Relaxed structures: Pca21 ZrO2(100) on Pbca HfO2(001)

2 cells of ZrO2(100) on 1 of HfO2(001), with [001] along [100]; the film is strained by −0.9% and −1.6% in the plane and +1.2% along its normal. The learned potential PET-MAD placed the film on the substrate, for up to three pairs of terminations. DFT then relaxed up to 6 Å on each side of the interface, with the rest of the substrate held and the rest of the film rigid, and the same atoms of each slab alone.

The interface (28 Hf, 112 O and 28 Zr atoms), relaxed in r2SCAN+rVV10:
168
Lattice="5.037 0 0 0 9.9676 0 0 0 50.4" pbc="T T F"
O 2.62 4.955 6.986
O 4.933 9.943 6.988
O 0.306 2.807 7.249
O 2.214 7.791 7.248
Hf 3.788 3.776 8.012
Hf 3.769 8.76 8.014
Hf 0.967 1.214 8.188
Hf 1.555 6.196 8.187
O 2.897 2.089 8.595
O 4.663 7.073 8.594
O 0.092 4.8 9.312
O 2.43 9.782 9.313
O 2.598 4.78 9.491
O 4.961 9.766 9.491
O 0.425 2.192 9.95
O 2.095 7.175 9.949
Hf 3.688 1.139 10.464
Hf 3.872 6.123 10.461
Hf 1.298 3.841 10.846
Hf 1.223 8.825 10.847
O 3.108 2.874 11.342
O 4.449 7.86 11.342
O 2.475 0.21 11.892
O 0.046 5.194 11.892
O 4.986 0.265 12.062
O 2.572 5.249 12.062
O 0.662 2.902 12.642
O 1.856 7.885 12.642
Hf 3.807 3.836 13.104
Hf 3.749 8.819 13.104
Hf 1.288 1.148 13.47
Hf 1.23 6.132 13.47
O 3.181 2.082 13.932
O 4.375 7.066 13.932
O 2.506 4.749 14.529
O 0.012 9.733 14.529
O 5.025 4.749 14.652
O 2.531 9.733 14.652
O 0.662 2.082 15.249
O 1.856 7.066 15.249
Hf 3.807 1.148 15.711
Hf 3.749 6.132 15.711
Hf 1.288 3.836 16.077
Hf 1.23 8.819 16.077
O 3.181 2.902 16.539
O 4.375 7.885 16.539
O 2.506 0.234 17.136
O 0.012 5.218 17.136
O 5.025 0.234 17.259
O 2.531 5.218 17.259
O 0.662 2.902 17.856
O 1.856 7.885 17.856
Hf 3.807 3.836 18.318
Hf 3.749 8.819 18.318
Hf 1.288 1.148 18.684
Hf 1.23 6.132 18.684
O 3.181 2.082 19.146
O 4.375 7.066 19.146
O 2.502 4.744 19.749
O 0.014 9.735 19.744
O 5.022 4.751 19.874
O 2.532 9.734 19.869
O 0.663 2.087 20.472
O 1.856 7.066 20.461
Hf 3.812 1.151 20.929
Hf 3.744 6.135 20.93
Hf 1.28 3.836 21.306
Hf 1.234 8.815 21.296
O 4.377 7.883 21.75
O 3.176 2.9 21.768
O 2.522 0.234 22.352
O 5.032 5.213 22.365
O 0.003 0.235 22.481
O 2.516 5.229 22.486
O 0.68 2.913 23.111
O 1.851 7.88 23.072
Hf 3.779 3.848 23.549
Hf 3.759 8.82 23.542
Hf 1.333 1.147 23.893
Hf 1.205 6.137 23.911
O 3.282 2.067 24.369
O 4.353 7.08 24.367
O 2.426 4.689 24.986
O 0.022 9.757 24.975
O 4.953 4.794 25.102
O 2.549 9.702 25.071
O 0.943 1.988 25.742
O 1.82 7.067 25.683
Zr 3.866 1.156 26.162
Zr 3.694 6.145 26.197
Zr 1.132 3.839 26.545
Zr 1.261 8.844 26.529
O 4.002 2.989 26.989
O 4.361 7.878 27.011
O 2.53 0.312 27.606
O 2.436 5.261 27.648
O 0.006 0.196 27.762
O 4.966 5.189 27.753
O 1.857 7.904 28.32
O 1.678 2.938 28.357
Zr 3.664 3.849 28.849
Zr 3.734 8.846 28.832
Zr 1.215 1.168 29.19
Zr 1.193 6.164 29.179
O 4.319 2.115 29.669
O 4.369 7.13 29.691
O 2.435 4.799 30.27
O 2.466 9.768 30.263
O 4.96 4.8 30.426
O 4.983 9.791 30.428
O 1.864 2.153 30.967
O 1.864 7.137 30.967
Zr 3.707 1.175 31.499
Zr 3.707 6.158 31.499
Zr 1.187 3.847 31.84
Zr 1.187 8.831 31.84
O 4.379 2.875 32.37
O 4.379 7.858 32.37
O 2.438 0.223 32.909
O 2.438 5.206 32.909
O 4.957 0.223 33.099
O 4.957 5.207 33.099
O 1.859 2.876 33.637
O 1.859 7.86 33.637
Zr 3.705 3.848 34.167
Zr 3.705 8.832 34.167
Zr 1.189 1.174 34.506
Zr 1.189 6.158 34.506
O 4.383 2.154 35.039
O 4.383 7.137 35.039
O 2.451 4.804 35.577
O 2.451 9.788 35.577
O 4.97 4.805 35.763
O 4.97 9.789 35.763
O 1.864 2.153 36.3
O 1.864 7.137 36.3
Zr 3.707 1.175 36.833
Zr 3.707 6.158 36.833
Zr 1.187 3.847 37.174
Zr 1.187 8.831 37.174
O 4.379 2.875 37.704
O 4.379 7.858 37.704
O 2.434 0.217 38.193
O 2.434 5.201 38.193
O 4.953 0.209 38.5
O 4.953 5.193 38.5
O 1.913 2.848 38.94
O 1.913 7.832 38.94
Zr 3.679 3.839 39.523
Zr 3.679 8.823 39.523
Zr 1.178 1.204 39.831
Zr 1.178 6.188 39.831
O 4.518 2.26 40.443
O 4.518 7.243 40.443
O 2.433 4.88 40.792
O 2.433 9.863 40.792
O 4.956 4.89 41.307
O 4.956 9.874 41.307
O 2.077 2.289 41.583
O 2.077 7.273 41.583
Zr 3.64 1.22 42.276
Zr 3.64 6.204 42.276
Zr 1.18 3.802 42.46
Zr 1.18 8.786 42.46
O 4.812 2.531 43.23
O 4.812 7.515 43.23
O 2.467 4.973 43.415
O 2.467 9.957 43.415

The strained slab of Pca21 ZrO2(100) alone (56 O and 28 Zr atoms), relaxed in r2SCAN+rVV10:
84
Lattice="5.037 0 0 0 9.9676 0 0 0 32" pbc="T T F"
O 4.984 0.048 6.925
O 4.985 5.032 6.925
O 2.284 2.486 7.114
O 2.285 7.47 7.115
Zr 3.701 1.224 7.871
Zr 3.701 6.208 7.871
Zr 1.119 3.806 8.055
Zr 1.119 8.79 8.055
O 4.6 2.73 8.755
O 4.6 7.713 8.756
O 2.443 0.13 9.021
O 2.442 5.113 9.021
O 4.953 0.141 9.545
O 4.953 5.124 9.545
O 1.997 2.764 9.896
O 1.997 7.748 9.895
Zr 3.695 3.817 10.505
Zr 3.695 8.801 10.505
Zr 1.159 1.186 10.813
Zr 1.159 6.17 10.813
O 4.428 2.174 11.396
O 4.428 7.158 11.396
O 2.436 4.819 11.834
O 2.436 9.803 11.834
O 4.951 4.804 12.143
O 4.95 9.788 12.143
O 1.859 2.153 12.631
O 1.859 7.137 12.631
Zr 3.702 1.174 13.164
Zr 3.702 6.158 13.164
Zr 1.182 3.847 13.505
Zr 1.182 8.83 13.505
O 4.374 2.874 14.035
O 4.374 7.858 14.035
O 2.434 0.222 14.573
O 2.434 5.206 14.573
O 4.952 0.222 14.763
O 4.952 5.206 14.763
O 1.854 2.875 15.302
O 1.854 7.859 15.302
Zr 3.701 3.848 15.832
Zr 3.701 8.832 15.832
Zr 1.184 1.173 16.171
Zr 1.184 6.157 16.171
O 4.378 2.153 16.703
O 4.378 7.137 16.703
O 2.446 4.804 17.242
O 2.446 9.787 17.242
O 4.965 4.804 17.428
O 4.965 9.788 17.428
O 1.859 2.153 17.965
O 1.859 7.137 17.965
Zr 3.702 1.174 18.497
Zr 3.702 6.158 18.497
Zr 1.182 3.847 18.838
Zr 1.182 8.83 18.838
O 4.374 2.874 19.368
O 4.374 7.858 19.368
O 2.429 0.217 19.857
O 2.429 5.201 19.857
O 4.948 0.209 20.164
O 4.948 5.192 20.164
O 1.908 2.848 20.605
O 1.908 7.832 20.605
Zr 3.674 3.838 21.188
Zr 3.674 8.822 21.188
Zr 1.173 1.204 21.495
Zr 1.173 6.188 21.495
O 4.513 2.259 22.108
O 4.513 7.243 22.108
O 2.429 4.879 22.457
O 2.429 9.863 22.457
O 4.951 4.89 22.972
O 4.951 9.874 22.972
O 2.073 2.289 23.247
O 2.073 7.273 23.247
Zr 3.635 1.22 23.941
Zr 3.635 6.204 23.941
Zr 1.175 3.802 24.125
Zr 1.175 8.786 24.125
O 4.808 2.531 24.895
O 4.808 7.515 24.895
O 2.462 4.973 25.08
O 2.462 9.956 25.08
